Relaxed surfaces of TaMo2B2 (Cmmm)

Miller indices refer to the conventional cell with roughly a = 8.5 Å, b = 8.5 Å, c = 3.2 Å. A slab's termination, or an adsorbate's site, needn't be the most stable one. Unless it was free, the lattice is the bulk crystal's, which may come from another functional.

A (221) slab (20 B, 20 Mo and 10 Ta atoms), relaxed in r2SCAN:
50
Lattice="6.0419 0 0 -0.0726 8.8244 0 0 0 24.7104" pbc="T T F"
B 0.727 0.447 7.568
B 2.303 4.826 7.593
Mo 1.846 2.517 7.839
Ta 1.122 6.897 7.755
Mo 3.002 0.01 7.949
Mo -0.007 4.442 7.953
B 3.67 3.95 8.202
B 5.321 8.347 8.24
Ta 5.014 1.907 8.295
Mo 3.967 6.305 8.372
B 0.66 2.819 9.697
B 2.327 7.208 9.711
Ta 1.101 0.414 9.896
Mo 1.924 4.843 9.893
Mo 3.026 2.338 10.12
Mo -0.037 6.756 10.112
Ta 4.943 4.262 10.448
Mo 4.02 8.649 10.458
B 5.363 1.874 10.632
B 3.646 6.305 10.625
B 2.406 0.728 11.89
B 0.672 5.162 11.865
Mo 1.944 7.2 12.027
Ta 1.085 2.769 12.053
Mo 0.036 0.276 12.355
Mo 3.021 4.688 12.355
Mo 4.098 2.176 12.683
Ta 4.956 6.607 12.658
B 5.37 4.215 12.845
B 3.635 8.649 12.82
B 2.395 3.072 14.085
B 0.679 7.502 14.079
Mo 2.022 0.727 14.253
Ta 1.099 5.114 14.262
Mo 0.037 2.621 14.599
Mo 3.016 7.039 14.59
Ta 5.013 0.138 14.815
Mo 4.118 4.534 14.818
B 3.715 2.169 14.999
B 5.382 6.557 15.014
Mo 2.075 3.072 16.339
Ta 1.028 7.47 16.415
B 0.721 1.029 16.47
B 2.372 5.426 16.509
Mo 3.112 0.542 16.761
Mo 0.007 4.934 16.757
Mo 4.196 6.859 16.871
Ta 4.92 2.48 16.956
B 5.387 0.105 17.143
B 3.738 4.55 17.117

A (131) slab (40 B, 40 Mo and 20 Ta atoms), relaxed in r2SCAN:
100
Lattice="8.8247 0 0 4.2361 12.897 0 0 0 25.2144" pbc="T T F"
Mo 2.086 0.68 7.579
B 6.016 1.308 8.236
Ta 8.379 1.632 8.222
B 3.737 7.742 8.244
Ta 6.062 8.079 8.239
B 2.519 4.355 8.395
B 9.056 10.792 8.398
B 1.646 2.856 8.52
Mo 6.526 3.618 8.471
Mo 4.279 10.037 8.47
Mo 3.992 2.548 8.61
Mo 10.546 9.02 8.625
Mo 9.036 4.703 8.737
B 8.184 9.343 8.697
Mo 6.736 11.202 8.717
B 4.687 12.402 8.699
B 6.94 5.959 8.814
Ta 4.58 5.506 8.864
Ta 11.108 11.967 8.858
Mo 2.137 6.444 9.388
Mo 8.665 12.89 9.367
Ta 8.476 7.326 10.048
Ta 1.922 0.906 10.143
B 8.346 0.457 10.214
B 6.062 6.891 10.21
B 11.444 10.075 10.336
B 4.891 3.629 10.351
Mo 6.311 1.768 10.543
Mo 8.839 2.837 10.503
Mo 4.024 8.195 10.544
Mo 6.556 9.254 10.519
Mo 2.523 3.929 10.681
Mo 9.061 10.385 10.687
B 3.978 2.05 10.781
B 10.518 8.495 10.78
Ta 6.935 4.776 10.921
B 9.353 5.214 10.897
Ta 4.667 11.218 10.902
B 7.063 11.662 10.905
Mo 10.995 12.127 11.537
Mo 4.451 5.676 11.56
Ta 4.287 0.129 12.213
B 8.412 6.156 12.223
Ta 10.8 6.585 12.218
B 6.123 12.591 12.261
B 7.237 2.852 12.381
B 4.943 9.301 12.382
Mo 6.377 7.413 12.541
Mo 8.669 0.962 12.56
Mo 2.369 2.069 12.607
Mo 8.899 8.518 12.607
Mo 4.894 3.177 12.655
Mo 11.422 9.622 12.673
B 6.325 1.287 12.833
B 4.031 7.735 12.832
Ta 9.275 4.01 13.001
B 2.851 4.445 12.953
Ta 6.999 10.45 12.997
B 9.386 10.879 12.991
Mo 6.803 4.909 13.678
Mo 4.523 11.359 13.654
B 1.911 5.374 14.309
Ta 4.307 5.818 14.313
B 8.446 11.822 14.317
Ta 10.863 12.26 14.293
B 0.759 2.089 14.434
B 7.281 8.541 14.434
Mo 2.215 0.209 14.534
Mo 8.738 6.651 14.528
Mo 4.724 1.302 14.712
Mo 7.252 2.371 14.672
Mo 11.242 7.782 14.696
Mo 4.95 8.841 14.67
B 8.672 0.51 14.863
B 6.355 6.961 14.878
B 5.217 3.682 15.001
B 11.736 10.145 15.004
Ta 2.816 3.233 15.071
Ta 9.323 9.709 15.166
Mo 9.133 4.146 15.848
Mo 6.837 10.592 15.826
Ta 6.691 5.068 16.357
B 10.859 11.077 16.401
Ta 4.394 11.53 16.351
B 4.287 4.633 16.515
Mo 2.238 5.834 16.498
B 9.615 7.693 16.517
Mo 8.762 12.332 16.477
Mo 0.746 1.591 16.604
Mo 7.253 8.016 16.59
Mo 7.037 0.52 16.743
B 3.092 1.283 16.695
Mo 4.694 6.998 16.744
B 8.743 6.244 16.817
B 6.455 12.681 16.82
Ta 5.183 2.507 16.992
B 7.547 2.831 16.979
Ta 11.736 8.957 16.975
B 5.237 9.294 16.97
Mo 2.652 3.459 17.636

A (311) slab (40 B, 40 Mo and 20 Ta atoms), relaxed in r2SCAN:
100
Lattice="8.8247 0 0 -4.0371 12.8245 0 0 0 25.2727" pbc="T T F"
Mo -0.05 8.504 7.59
B 1.671 1.606 8.198
B 4.061 7.976 8.195
Mo 3.914 1.239 8.339
Mo 6.338 7.657 8.342
B 0.483 4.854 8.387
B 2.874 11.329 8.386
Ta 8.404 0.312 8.523
Mo 4.464 5.653 8.475
Ta 1.959 6.717 8.505
Mo -1.939 12.111 8.48
B -0.423 6.367 8.565
Ta 6.931 4.505 8.671
B -1.602 9.738 8.75
Ta 0.513 10.927 8.667
B 1.989 12.81 8.684
B 4.813 3.292 8.876
Mo 2.507 3.773 8.924
Mo 4.886 10.174 8.914
Mo 0.054 2.826 9.432
Mo 2.443 9.239 9.381
Mo 6.352 1.958 10.07
Mo -0.114 8.355 10.126
B 3.975 2.405 10.232
B -2.461 8.813 10.217
B 2.851 5.603 10.35
B -3.573 12.021 10.337
Mo 4.406 0.008 10.527
Ta 1.9 1.099 10.539
Mo 6.798 6.389 10.535
Ta 4.297 7.495 10.528
Ta 0.448 5.313 10.692
Ta 2.851 11.713 10.701
B 8.359 0.817 10.794
B 1.919 7.235 10.776
B 7.25 4.012 10.928
Mo 4.903 4.444 10.943
B 0.82 10.417 10.92
Mo -1.518 10.86 10.909
Mo 2.359 3.584 11.588
Mo 4.768 9.993 11.578
B 6.334 3.098 12.229
Mo 2.25 9.125 12.248
B -0.097 9.528 12.25
Mo -0.143 2.711 12.271
B 5.203 6.335 12.401
B -1.228 12.749 12.393
Mo 6.756 0.738 12.636
Ta 4.269 1.851 12.561
Mo 0.326 7.15 12.636
Ta -2.165 8.263 12.563
Ta 2.816 6.038 12.71
Ta -3.618 12.449 12.711
B 1.879 1.551 12.88
B 4.273 7.965 12.872
B 0.748 4.772 13.023
Mo -1.599 5.176 13.025
B 3.141 11.202 13.043
Mo 0.794 11.589 13.002
Mo 4.708 4.308 13.694
Mo -1.708 10.716 13.685
Mo 4.572 9.856 14.329
B 2.226 10.288 14.344
Mo 2.169 3.44 14.364
B -0.169 3.883 14.353
B 5.153 0.659 14.479
B -1.268 7.065 14.497
Ta 6.625 2.587 14.572
Ta 0.203 8.987 14.581
Ta 2.788 0.377 14.734
Mo 0.282 1.468 14.746
Ta 5.179 6.805 14.744
Mo 2.678 7.911 14.738
B 4.224 2.28 14.935
B -2.2 8.697 14.923
B -3.324 11.895 15.041
B 3.112 5.487 15.055
Mo 0.765 5.945 15.147
Mo 3.124 12.343 15.203
Mo 0.597 11.475 15.841
Mo 7.033 5.061 15.892
Mo -1.856 10.528 16.349
Mo 4.589 4.127 16.359
B 4.663 11.008 16.397
B 2.253 4.562 16.523
B 7.487 1.491 16.589
Ta 0.138 3.373 16.606
Ta 2.544 9.796 16.601
Ta 5.109 1.164 16.75
B 1.074 7.933 16.708
Mo 2.59 2.189 16.792
Ta -1.308 7.584 16.768
Mo 5.011 8.647 16.797
Mo 0.774 0.237 16.933
B 6.602 2.972 16.887
Mo 3.138 6.643 16.931
B 0.168 9.446 16.886
B 5.414 6.324 17.078
B -1.02 12.694 17.075
Mo 0.701 5.796 17.683

A (110) slab (12 B, 12 Mo and 6 Ta atoms), relaxed in r2SCAN with the first 14 atoms held:
30
Lattice="3.216 0 0 0 6.0419 0 0 0 32.1191" pbc="T T F"
B 0 0.68 12.199
Ta 1.608 4.954 12.586
Mo 1.608 1.957 13.491
B 0 3.651 13.874
Mo 0 6.006 14.532
B 0 2.319 15.19
Mo 1.608 4.013 15.573
Ta 1.608 1.015 16.478
B 0 5.289 16.864
Mo 0 2.948 17.553
B 0 0.607 18.241
Ta 1.608 4.881 18.628
Mo 1.608 1.884 19.533
B 0 3.578 19.915
Mo 1.608 2.097 7.665
B 0 3.665 8.009
Mo 0 0.023 8.389
B 0 2.375 9.226
Mo 1.608 4.146 9.59
Ta 1.608 1.069 10.411
B 0 5.36 10.81
Mo 0 3.007 11.527
Mo 0 5.929 20.557
B 0 2.257 21.239
Mo 1.608 3.922 21.665
Ta 1.608 0.962 22.491
B 0 5.196 22.85
Mo 0 2.872 23.667
B 0 0.443 24.101
Ta 1.608 4.893 24.513

A (131) slab (20 B, 20 Mo and 10 Ta atoms), relaxed in r2SCAN with the first 17 atoms held:
50
Lattice="6.8445 0 0 2.9581 8.3142 0 0 0 24.55" pbc="T T F"
Mo 4.178 0.975 10.544
Mo 7.32 6.532 10.51
Mo 3.994 3.733 10.579
B 6.245 4.439 10.769
B 2.111 2.231 10.871
Ta 4.674 8.157 10.911
Mo 2.99 6.107 11.576
Ta 8.151 4.058 12.24
B 0.911 1.67 12.281
B 6.58 7.776 12.383
Mo 5.873 0.168 12.573
Mo 5.689 2.926 12.607
Mo 5.505 5.683 12.642
B 7.756 6.39 12.832
B 3.623 4.181 12.934
Ta 3.227 1.793 12.974
Mo 4.501 8.058 13.639
Mo 6.912 2.192 7.574
Ta 5.142 0.152 8.241
B 7.628 6.121 8.224
B 3.593 3.855 8.342
B 4.707 2.515 8.518
Mo 5.624 7.382 8.456
Mo 5.779 4.63 8.582
B 0.61 0.263 8.691
Mo 2.443 1.777 8.688
Ta 3.179 6.178 8.852
Mo 1.488 4.171 9.355
Ta 6.636 2.124 10.137
B 9.204 8.019 10.226
B 5.074 5.851 10.33
B 2.427 3.604 14.312
Ta 2.816 6.023 14.297
B 5.126 1.414 14.432
Mo 7.395 2.137 14.531
Mo 7.194 4.89 14.717
Mo 7.012 7.625 14.666
B 6.303 0.015 14.874
B 5.108 6.141 15
Ta 4.727 3.731 15.143
Mo 3.054 1.679 15.816
Ta 4.304 8.005 16.341
B 3.933 5.636 16.399
B 6.721 3.335 16.523
Mo 2.077 4.04 16.465
Mo 5.607 1.209 16.591
Mo 8.676 6.784 16.734
B 0.945 2.022 16.816
Ta 6.214 5.768 16.98
B 6.684 8.055 16.965

A (311) slab (20 B, 20 Mo and 10 Ta atoms), relaxed in r2SCAN with the first 17 atoms held:
50
Lattice="6.8445 0 0 -3.0864 8.2674 0 0 0 24.5949" pbc="T T F"
Mo 2.667 0.969 10.921
B 1.711 4.835 11.599
Mo 1.275 7.162 11.601
B -0.911 2.659 11.722
Ta 3.617 3.343 11.889
Ta 0.205 0.532 12.029
Mo 3.79 6.072 11.959
B 4.733 1.217 12.195
Mo -0.54 4.982 12.316
B -0.975 7.308 12.318
Mo 1.156 2.907 12.996
Mo 2.851 0.832 13.676
B 0.2 6.773 13.674
B 4.423 4.597 13.797
Ta 2.106 5.281 13.963
Mo 2.279 8.01 14.033
Ta 5.538 2.47 14.103
B 4.761 1 7.522
Mo 4.321 3.226 7.666
B -0.983 7.006 7.711
Mo -0.06 2.222 7.814
Ta 3.622 7.765 7.848
Ta 0.213 4.947 7.994
B -2.049 5.643 8.012
Mo 2.434 1.026 8.249
B 2.069 3.345 8.187
Mo 1.098 7.336 8.754
Mo 2.805 5.258 9.415
B 3.207 2.886 9.549
B 0.597 0.712 9.667
Mo -1.523 4.127 9.843
Ta 5.155 1.396 9.861
Ta -1.359 6.844 10.016
B 3.163 7.541 10.115
B 0.56 5.387 10.25
Mo 0.971 3.04 10.263
B 3.231 3.144 14.258
B 0.626 0.993 14.374
Mo -2.071 6.893 14.468
Mo -0.36 4.826 15.215
Mo 1.379 2.84 15.695
B 1.773 0.501 15.822
Ta 0.566 7.236 15.929
Mo 3.838 1.671 16.139
Ta 3.966 4.376 16.099
B 2.831 6.483 16.056
B 1.72 5.114 16.249
Mo 6.368 0.592 16.253
B -0.962 2.847 16.418
Mo -1.895 6.898 17.004

A (241) slab (28 B, 28 Mo and 14 Ta atoms), relaxed in r2SCAN:
70
Lattice="6.8445 0 0 -2.3753 10.4698 0 0 0 25.8948" pbc="T T F"
Ta 2.786 10.345 7.594
Mo 2.487 1.611 7.739
B 4.606 2.146 7.718
B 2.3 8.082 8.042
Mo 0.336 9.399 8.036
B 0.599 0.089 8.143
Mo 1.603 4.084 8.085
B 5.107 5.874 8.615
Mo 0.447 6.704 8.693
Ta 4.708 8.242 8.656
Ta -0.181 2.219 8.985
B -0.593 4.623 9.011
Mo 4.02 3.87 9.205
Mo 3.008 6.387 9.513
B 3.896 10.323 9.603
Mo 4.165 1.1 9.72
B 2.109 2.463 9.76
B -0.259 8.199 10.173
Mo 1.981 8.926 10.233
Ta 1.699 0.106 10.287
Ta 1.303 4.527 10.668
Mo -1.347 6.158 10.897
B 0.919 6.922 10.86
B 0.892 2.192 11.192
Mo 5.687 3.47 11.263
Mo 4.497 8.694 11.298
B 3.631 4.789 11.369
B 3.613 0.016 11.801
Mo 5.87 0.774 11.805
Ta 3.217 2.45 11.893
Ta 2.824 6.838 12.346
Mo 0.165 8.492 12.483
B 2.422 9.225 12.51
B 2.428 4.502 12.843
Mo 1.543 0.562 12.947
Mo 0.356 5.796 12.947
B 5.128 7.091 13.052
B 5.134 2.368 13.384
Mo 0.547 3.101 13.411
Ta 4.732 4.755 13.549
Ta 4.339 9.143 14.001
Mo 4.06 0.349 14.089
B 6.318 1.107 14.094
B 3.925 6.804 14.526
Mo 3.058 2.899 14.596
Mo 1.868 8.123 14.631
B -0.18 9.401 14.703
B -0.208 4.671 15.034
Mo 2.058 5.435 14.998
Ta -0.592 7.066 15.227
Ta 1.387 1.017 15.608
Mo 5.575 2.667 15.662
B 0.971 3.394 15.722
B -1.398 9.13 16.135
Mo 5.765 0.023 16.175
B 3.66 1.269 16.292
Mo 4.548 5.206 16.382
Mo 3.536 7.723 16.69
B 1.305 6.97 16.884
Ta 0.892 9.374 16.91
Ta 2.847 3.351 17.239
Mo 0.264 4.889 17.202
B 2.448 5.719 17.28
B 2.487 1.035 17.752
Mo -0.892 7.509 17.809
Mo 0.375 2.194 17.859
B 5.255 3.511 17.853
B 2.95 9.447 18.176
Mo -1.776 9.982 18.156
Ta 4.769 1.247 18.301

A (210) slab (24 B, 24 Mo and 12 Ta atoms), relaxed in r2SCAN:
60
Lattice="3.216 0 0 0 19.0371 0 0 0 25.5307" pbc="T T F"
Ta 1.608 6.394 7.672
B 0 12.439 7.68
B 0 1.574 7.941
Mo 1.608 3.192 7.85
Mo 0 8.512 7.927
Mo 0 18.062 8.011
Mo 1.608 13.974 8.247
B 0 15.693 8.237
Ta 1.608 10.822 8.338
B 0 4.854 8.499
B 0 6.581 9.346
Ta 1.608 0.631 9.407
Mo 1.608 16.581 9.585
B 0 14.817 9.78
Mo 0 2.881 9.895
B 0 9.948 9.943
Mo 0 12.369 9.928
Mo 1.608 8.218 10.122
Ta 1.608 5.075 10.337
B 0 18.169 10.393
B 0 0.849 11.261
Ta 1.608 14.012 11.386
Mo 1.608 10.824 11.523
B 0 9.086 11.644
Mo 0 6.672 11.813
Mo 0 16.167 11.83
B 0 4.212 11.941
Mo 1.608 2.478 12.094
Ta 1.608 18.344 12.213
B 0 12.445 12.325
B 0 14.17 13.205
Ta 1.608 8.271 13.318
Mo 1.608 5.1 13.437
B 0 3.366 13.59
Mo 0 0.906 13.718
Mo 0 10.448 13.701
B 0 17.529 13.887
Mo 1.608 15.791 14.008
Ta 1.608 12.603 14.145
B 0 6.729 14.269
B 0 8.446 15.138
Ta 1.608 2.503 15.194
Mo 1.608 18.397 15.409
Mo 0 4.697 15.635
Mo 0 14.246 15.602
B 0 16.667 15.588
B 0 11.798 15.751
Mo 1.608 10.034 15.946
Ta 1.608 6.947 16.124
B 0 0.997 16.184
B 0 2.724 17.032
Ta 1.608 15.793 17.193
B 0 10.922 17.294
Mo 1.608 12.641 17.283
Mo 0 8.553 17.52
B 0 6.004 17.589
Mo 0 18.103 17.604
Mo 1.608 4.386 17.681
Ta 1.608 1.184 17.859
B 0 14.176 17.851

A (421) slab (28 B, 28 Mo and 14 Ta atoms), relaxed in r2SCAN:
70
Lattice="6.8445 0 0 2.247 10.4141 0 0 0 25.9161" pbc="T T F"
Mo 4.256 2.776 7.664
Ta 6.997 4.455 7.667
B 4.721 4.946 7.714
B 4.773 0.563 7.976
Mo 6.76 1.827 8.036
Mo 7.959 6.905 8.074
B 2.051 2.964 8.178
B 4.34 8.793 8.593
Ta 2.11 9.545 8.581
Mo 2.429 0.704 8.698
Mo 2.782 5.09 8.987
Ta 5.458 6.718 9.145
B 3.207 7.497 9.065
Mo 6.418 9.269 9.521
B 3.195 2.766 9.608
Mo 5.331 4.009 9.717
B 7.378 5.346 9.771
B 0.585 0.659 10.158
Ta 5.14 1.363 10.2
Mo 0.973 3.05 10.277
Mo 8.126 7.381 10.649
Ta 3.958 9.023 10.903
B 8.488 9.756 10.855
B 1.722 5.094 11.166
Mo 2.657 1.14 11.317
Mo 3.799 6.353 11.26
B 5.874 7.657 11.377
B 5.932 2.952 11.792
Ta 3.615 3.673 11.786
Mo 6.298 5.373 11.878
Mo 6.599 9.687 12.373
Ta 7.045 0.936 12.524
B 4.724 1.638 12.539
B 7.044 7.404 12.808
Mo 1.156 3.469 12.958
Mo 2.279 8.676 12.958
B 4.359 9.947 13.108
B 4.432 5.299 13.377
Ta 2.111 6.001 13.392
Mo 4.803 7.665 13.543
Mo 2.858 1.564 14.038
Ta 5.541 3.265 14.13
B 3.224 3.985 14.124
B 5.529 9.694 14.539
Mo 6.498 5.798 14.599
Mo 5.356 0.584 14.656
B 0.589 1.843 14.75
Ta 7.444 8.328 15.013
B 2.914 7.595 15.061
Mo 3.276 9.97 15.267
Mo 1.338 3.888 15.639
Ta 4.015 5.574 15.716
B 1.726 6.278 15.758
B 1.778 1.591 16.145
Mo 3.824 2.928 16.199
B 5.961 4.171 16.308
Mo 4.985 8.082 16.395
Ta 3.697 0.219 16.771
Mo 6.373 1.847 16.929
B 8.195 9.854 16.851
Mo 6.727 6.233 17.218
Ta 2.448 7.806 17.335
B 7.062 8.558 17.323
B 7.104 3.973 17.738
Mo 1.197 0.032 17.842
Mo 2.396 5.111 17.88
B 4.383 6.374 17.941
B 4.434 1.991 18.202
Ta 2.159 2.482 18.249
Mo 4.899 4.161 18.252

A (120) slab (24 B, 24 Mo and 12 Ta atoms), relaxed in r2SCAN:
60
Lattice="3.216 0 0 0 19.1749 0 0 0 25.4925" pbc="T T F"
B 0 3.02 7.685
Mo 1.608 8.933 7.812
Ta 1.608 12.146 7.806
Mo 0 6.795 7.942
B 0 13.841 8.012
Mo 0 16.289 8.017
Ta 1.608 1.351 8.192
B 0 18.758 8.202
Mo 1.608 4.489 8.412
B 0 10.441 8.511
B 0 8.748 9.375
Mo 1.608 14.721 9.41
Ta 1.608 17.785 9.58
B 0 0.436 9.771
Mo 0 2.868 9.943
B 0 5.302 9.949
Mo 0 12.425 9.878
Ta 1.608 7.105 10.147
Mo 1.608 10.227 10.315
B 0 16.176 10.399
B 0 14.486 11.233
Mo 1.608 1.23 11.372
Ta 1.608 4.38 11.555
B 0 6.165 11.702
Mo 0 8.585 11.815
Mo 0 18.19 11.793
B 0 11.032 11.887
Ta 1.608 12.843 12.053
Mo 1.608 15.977 12.136
B 0 2.716 12.352
B 0 1.046 13.141
Mo 1.608 6.96 13.356
Ta 1.608 10.094 13.439
B 0 11.905 13.605
Mo 0 4.747 13.7
Mo 0 14.352 13.678
B 0 16.772 13.79
Ta 1.608 18.557 13.938
Mo 1.608 2.532 14.12
B 0 8.45 14.26
B 0 6.76 15.094
Mo 1.608 12.71 15.178
Ta 1.608 15.832 15.345
Mo 0 0.893 15.55
B 0 17.635 15.544
Mo 0 10.512 15.614
B 0 3.326 15.721
Ta 1.608 5.151 15.912
Mo 1.608 8.215 16.082
B 0 14.188 16.117
B 0 12.495 16.981
Mo 1.608 18.447 17.08
Ta 1.608 2.41 17.3
B 0 4.178 17.291
Mo 0 6.648 17.476
B 0 9.096 17.48
Mo 0 16.142 17.55
Ta 1.608 10.791 17.687
Mo 1.608 14.003 17.68
B 0 0.742 17.807

A (010) slab (12 B, 12 Mo and 6 Ta atoms), relaxed in r2SCAN with the first 10 atoms held:
30
Lattice="3.216 0 0 0 8.5957 0 0 0 27.1442" pbc="T T F"
Mo 1.608 4.298 11.696
Mo 0 2.149 12.357
Mo 0 6.447 12.357
Mo 1.608 0 13.017
B 0 4.298 13.513
B 0 0.936 14.48
Ta 1.608 2.768 14.48
Ta 1.608 5.827 14.48
B 0 7.66 14.48
B 0 4.298 15.448
Mo 1.608 0 7.698
Mo 0 2.091 8.062
Mo 0 6.505 8.062
Mo 1.608 4.298 8.855
B 0 0 9.296
Ta 1.608 1.545 10.225
B 0 3.354 10.196
B 0 5.241 10.196
Ta 1.608 7.051 10.225
B 0 0 11.183
Mo 1.608 0 15.96
Mo 0 2.142 16.603
Mo 0 6.454 16.603
Mo 1.608 4.298 17.32
B 0 0 17.711
B 0 3.4 18.628
B 0 5.196 18.628
Ta 1.608 1.524 18.753
Ta 1.608 7.072 18.753
B 0 0 19.446

A (310) slab (32 B, 32 Mo and 16 Ta atoms), relaxed in r2SCAN:
80
Lattice="3.216 0 0 0 26.8898 0 0 0 25.7596" pbc="T T F"
Mo 0 25.44 7.551
B 0 6.449 7.975
B 0 19.896 7.974
B 0 23.194 8.076
B 0 9.69 8.156
Mo 1.608 8.057 8.334
Mo 1.608 21.499 8.327
Ta 1.608 0.425 8.767
Mo 0 2.654 8.754
Ta 1.608 4.961 8.845
Ta 1.608 13.944 8.814
Mo 0 16.059 8.765
Ta 1.608 18.389 8.855
Mo 1.608 10.812 9.261
Mo 1.608 24.27 9.289
B 0 22.547 9.728
B 0 9.115 9.782
B 0 12.545 9.861
B 0 25.96 9.856
Mo 0 6.729 10.213
Mo 0 20.157 10.208
B 0 0.922 10.453
B 0 14.349 10.455
B 0 4.326 10.56
B 0 17.761 10.569
Mo 1.608 2.648 10.973
Mo 1.608 16.071 10.99
Ta 1.608 8.568 11.438
Ta 1.608 21.989 11.43
Mo 0 10.771 11.528
Ta 1.608 12.977 11.64
Mo 0 24.194 11.557
Ta 1.608 26.409 11.63
Mo 1.608 5.404 11.982
Mo 1.608 18.849 12
B 0 3.713 12.366
B 0 17.149 12.36
B 0 7.128 12.563
B 0 20.569 12.566
Mo 0 1.316 12.866
Mo 0 14.779 12.893
B 0 8.966 13.196
B 0 22.416 13.194
B 0 12.382 13.394
B 0 25.836 13.4
Mo 1.608 10.691 13.778
Mo 1.608 24.135 13.76
Ta 1.608 3.118 14.12
Ta 1.608 16.576 14.13
Mo 0 5.323 14.232
Mo 0 18.79 14.202
Ta 1.608 7.527 14.321
Ta 1.608 20.996 14.33
Mo 1.608 0.024 14.77
Mo 1.608 13.447 14.787
B 0 11.768 15.199
B 0 25.224 15.191
B 0 1.746 15.304
B 0 15.172 15.307
Mo 0 9.366 15.546
Mo 0 22.828 15.552
B 0 3.55 15.899
B 0 17.024 15.904
B 0 6.98 15.977
B 0 20.437 16.032
Mo 1.608 5.283 16.498
Mo 1.608 18.715 16.47
Ta 1.608 2.151 16.946
Ta 1.608 11.134 16.914
Ta 1.608 24.595 16.905
Mo 0 0.035 16.994
Mo 0 13.441 17.006
Ta 1.608 15.67 16.992
Mo 1.608 8.038 17.425
Mo 1.608 21.486 17.433
B 0 6.405 17.604
B 0 19.791 17.683
B 0 9.646 17.784
B 0 23.088 17.785
Mo 0 17.545 18.209

A (100) slab (12 B, 12 Mo and 6 Ta atoms), relaxed in r2SCAN with the first 10 atoms held:
30
Lattice="3.216 0 0 0 8.493 0 0 0 27.2003" pbc="T T F"
Ta 1.608 4.246 11.748
Mo 0 2.123 12.367
Mo 0 6.37 12.367
Ta 1.608 0 12.987
B 0 4.246 13.58
B 0 0.968 14.516
Mo 1.608 2.784 14.516
Mo 1.608 5.709 14.516
B 0 7.525 14.516
B 0 4.246 15.452
Ta 1.608 0 7.615
Mo 0 2.114 8.054
Mo 0 6.379 8.054
Ta 1.608 4.246 8.756
B 0 0 9.296
Mo 1.608 1.487 10.205
B 0 3.264 10.204
B 0 5.229 10.204
Mo 1.608 7.006 10.205
B 0 0 11.149
Ta 1.608 0 16.046
Mo 0 2.121 16.661
Mo 0 6.372 16.661
Ta 1.608 4.246 17.356
B 0 0 17.798
B 0 3.31 18.75
B 0 5.183 18.75
Mo 1.608 1.462 18.814
Mo 1.608 7.031 18.814
B 0 0 19.508

A (510) slab (28 B, 28 Mo and 14 Ta atoms), relaxed in r2SCAN with the first 28 atoms held:
70
Lattice="3.216 0 0 0 21.6631 0 0 0 26.4046" pbc="T T F"
Mo 1.608 5.596 11.11
B 0 7.376 11.47
Ta 1.608 21.36 11.476
B 0 12.672 11.587
B 0 3.976 11.737
Mo 0 19.156 11.662
Ta 1.608 16.952 11.848
B 0 9.272 11.854
Mo 1.608 11.053 12.215
Mo 0 1.655 12.505
Mo 1.608 13.92 12.795
Ta 1.608 8.021 13.161
B 0 15.7 13.155
Mo 0 5.817 13.347
B 0 20.996 13.272
B 0 12.301 13.422
Ta 1.608 3.613 13.533
B 0 17.597 13.539
Mo 1.608 19.377 13.9
Mo 0 9.979 14.19
Mo 1.608 0.581 14.48
B 0 2.361 14.84
Ta 1.608 16.345 14.846
B 0 7.657 14.957
Mo 0 14.141 15.032
B 0 20.625 15.107
B 0 4.258 15.224
Ta 1.608 11.937 15.218
Mo 0 19.868 7.575
Mo 1.608 10.712 7.942
B 0 12.416 8.2
Mo 0 2.51 8.277
Ta 1.608 4.664 8.261
B 0 17.662 8.35
Ta 1.608 0.295 8.544
B 0 9.113 8.488
B 0 14.277 8.561
Mo 1.608 16.073 8.828
Mo 0 6.662 9.063
Mo 1.608 18.965 9.374
Ta 1.608 13.108 9.762
B 0 20.716 9.776
B 0 4.338 9.913
Mo 0 10.851 10.022
Ta 1.608 8.576 10.14
B 0 17.285 10.075
B 0 0.955 10.155
Mo 1.608 2.703 10.512
Mo 0 15.008 10.84
Mo 1.608 5.995 15.593
Mo 0 18.292 15.854
Mo 1.608 8.938 16.167
B 0 10.699 16.531
Ta 1.608 3.056 16.559
B 0 16 16.566
Mo 0 0.79 16.673
B 0 7.294 16.764
B 0 12.584 16.933
Ta 1.608 20.2 16.941
Mo 1.608 14.393 17.296
Mo 0 4.981 17.646
Mo 1.608 17.244 17.857
Ta 1.608 11.271 18.103
B 0 19.029 18.134
B 0 2.524 18.213
B 0 15.668 18.25
Ta 1.608 6.992 18.414
Mo 0 9.159 18.403
B 0 20.897 18.491
Mo 1.608 0.929 18.763
